Relaxed point defects in Pr2NBr2Cl (Ibam)

Each is one defect in a periodic cell, named by the atoms that it adds and removes. Nearby atoms may have rearranged, and its site needn't be the most stable one. Unless it was free, the lattice is the bulk crystal's, which may come from another functional.

One interstitial H atom (Br20Cl10HN10Pr20, charge +1), relaxed in r2SCAN+rVV10:
61
Lattice="-3.4125 7.1157 -9.3235 -3.4125 -7.1157 -9.3235 -10.2374 7.1157 3.1078" pbc="T T T"
N -6.896 -0.061 -17.071
Pr -8.069 1.372 -15.404
N -6.813 0.007 -13.963
Cl -13.707 7.143 -13.966
Br -5.389 -2.74 -12.452
Br -8.233 2.759 -12.471
Pr -8.052 -1.267 -12.391
Pr -5.591 1.264 -12.371
Br -11.677 4.363 -12.397
Br -4.831 4.361 -12.432
Pr -9.031 5.853 -12.43
Pr -15.736 5.836 -12.287
Cl -10.233 0.04 -10.879
N -10.232 7.129 -10.876
N -6.826 -0.001 -10.849
Cl -13.625 7.163 -10.843
Pr -4.711 5.755 -9.558
Br -8.783 4.36 -9.359
Br -4.831 -4.364 -9.304
Br -8.248 -2.748 -9.337
Pr -5.605 -1.269 -9.286
Pr -8.058 1.267 -9.293
Br -12.235 2.735 -9.256
Br -5.389 2.721 -9.338
Pr -11.431 5.84 -9.323
Pr -9.005 8.391 -9.323
Br -11.648 9.881 -9.316
Cl -10.266 0.013 -7.757
Cl -3.408 0.039 -7.773
Cl -13.64 7.063 -7.757
N -10.221 7.115 -7.777
Cl -6.766 7.1 -7.784
N -6.838 0.003 -7.749
H -4.154 6.393 -7.309
Br -5.41 -2.725 -6.213
Pr -8.074 -1.253 -6.2
Pr -12.484 1.242 -6.25
Pr -5.609 1.264 -6.194
Br -8.216 2.778 -6.219
Br -11.618 4.327 -6.195
Br -4.773 4.36 -6.209
Pr -8.997 5.854 -6.232
Pr -11.455 8.395 -6.242
Br -8.802 9.877 -6.21
Br -12.249 11.492 -6.228
N -6.846 0.002 -4.651
Cl -3.409 -0.037 -4.68
N -10.229 7.128 -4.686
Cl -6.809 7.115 -4.663
Pr -1.229 1.276 -3.176
Pr -11.451 5.847 -3.159
Pr -8.04 1.291 -3.099
Br -12.242 2.731 -3.113
Br -5.39 2.759 -3.125
Br -8.807 4.373 -3.09
Pr -9.011 8.39 -3.137
Br -11.649 9.884 -3.101
Cl -3.424 0.046 -1.592
N -10.238 7.118 -1.586
Pr -8.992 5.851 -0.06
N -10.262 7.098 1.52

One interstitial H atom (Br20Cl10HN10Pr20, charge -1), loosely relaxed in r2SCAN+rVV10:
61
Lattice="-3.4125 7.1157 -9.3235 -3.4125 -7.1157 -9.3235 -10.2374 7.1157 3.1078" pbc="T T T"
N -6.822 0.075 -17.097
Pr -5.763 -1.378 -15.583
Pr -8.049 1.297 -15.557
N -6.902 0.019 -13.974
Cl -13.678 7.057 -13.98
Br -5.485 -2.795 -12.483
Pr -5.603 1.23 -12.486
Br -11.628 4.343 -12.5
Pr -8.103 -1.243 -12.413
Br -8.174 2.818 -12.387
Br -4.75 4.329 -12.391
Pr -9.008 5.854 -12.45
N -6.805 0.022 -10.874
Cl -10.233 0.1 -10.88
Cl -13.664 7.003 -10.891
Cl -6.806 7.007 -10.868
N -10.237 7.061 -10.881
Br -11.653 9.792 -9.518
Br -4.842 -4.327 -9.36
Br -12.298 2.82 -9.375
Pr -8.981 8.352 -9.355
Br -8.273 -2.708 -9.286
Pr -5.604 -1.244 -9.322
Pr -8 1.313 -9.324
Br -8.838 4.342 -9.266
Pr -4.47 5.737 -9.285
Pr -11.459 5.853 -9.307
Br -5.35 2.766 -9.166
N -6.81 0.02 -7.765
Cl -3.409 -0.002 -7.77
Cl -10.192 0.145 -7.791
H -3.409 4.61 -7.773
Cl -13.647 7.148 -7.773
N -10.22 7.119 -7.771
Cl -6.792 7.061 -7.782
Br -11.864 11.537 -6.629
Br -8.734 9.819 -6.263
Br -5.406 -2.738 -6.216
Pr -8.068 -1.25 -6.232
Pr -12.42 1.299 -6.205
Pr -5.621 1.295 -6.193
Br -8.326 2.706 -6.181
Br -11.657 4.382 -6.227
Pr -8.987 5.865 -6.204
Pr -11.44 8.407 -6.243
Br -5.195 4.425 -5.812
N -6.839 0.003 -4.663
Cl -3.41 0.029 -4.665
N -10.243 7.135 -4.672
Cl -6.863 7.265 -4.646
Br -11.703 9.882 -3.272
Br -8.777 4.41 -3.158
Pr -8.083 1.237 -3.084
Pr -1.216 1.227 -3.058
Br -12.21 2.785 -3.076
Pr -11.448 5.866 -3.116
Pr -9.055 8.43 -3.113
Br -5.404 2.671 -2.923
N -10.252 7.137 -1.565
Pr -8.951 5.875 -0.024
N -10.152 7.135 1.537

One interstitial H atom (Br20Cl10HN10Pr20, atomic moments summing to 0.6 μB), relaxed in r2SCAN+rVV10:
61
Lattice="-3.4125 7.1157 -9.3235 -3.4125 -7.1157 -9.3235 -10.2374 7.1157 3.1078" pbc="T T T"
N -6.822 0.018 -17.097
Pr -8.056 1.282 -15.544
N -6.838 0.025 -13.975
Cl -13.661 7.088 -13.984
Br -11.649 4.359 -12.452
Br -5.437 -2.761 -12.448
Pr -8.065 -1.245 -12.411
Pr -5.603 1.28 -12.432
Br -8.208 2.79 -12.42
Br -4.796 4.361 -12.417
Pr -9.013 5.849 -12.437
Pr -15.874 5.856 -12.416
N -6.814 0.02 -10.87
Cl -10.234 0.06 -10.881
Cl -13.655 7.097 -10.88
N -10.236 7.096 -10.881
Cl -6.814 7.101 -10.879
Br -11.65 9.857 -9.417
Br -4.833 -4.356 -9.326
Br -8.25 -2.728 -9.315
Pr -5.6 -1.259 -9.319
Pr -8.024 1.297 -9.315
Br -12.255 2.779 -9.337
Br -5.383 2.787 -9.253
Br -8.818 4.357 -9.311
Pr -11.452 5.844 -9.321
Pr -4.597 5.854 -9.342
Pr -9.01 8.382 -9.338
N -6.816 0.01 -7.767
Cl -3.409 -0.011 -7.772
Cl -10.221 0.06 -7.781
H -3.4 4.399 -7.779
Cl -13.651 7.127 -7.776
N -10.23 7.115 -7.773
Cl -6.81 7.093 -7.777
Br -12.095 11.494 -6.428
Br -5.409 -2.758 -6.218
Pr -8.05 -1.265 -6.222
Pr -12.413 1.285 -6.218
Pr -5.606 1.272 -6.204
Br -8.259 2.747 -6.199
Br -11.649 4.362 -6.229
Pr -9.004 5.85 -6.214
Pr -11.457 8.382 -6.235
Br -8.801 9.859 -6.234
Br -4.966 4.387 -6.017
N -6.828 -0.001 -4.663
Cl -3.407 0.011 -4.664
N -10.241 7.125 -4.673
Cl -6.834 7.178 -4.656
Br -11.671 9.908 -3.179
Pr -8.052 1.265 -3.102
Pr -1.218 1.275 -3.113
Br -12.22 2.758 -3.109
Br -8.809 4.385 -3.135
Pr -11.454 5.854 -3.118
Pr -9.035 8.412 -3.124
Br -5.408 2.732 -3.024
N -10.244 7.134 -1.568
Pr -8.991 5.873 -0.026
N -10.217 7.138 1.539
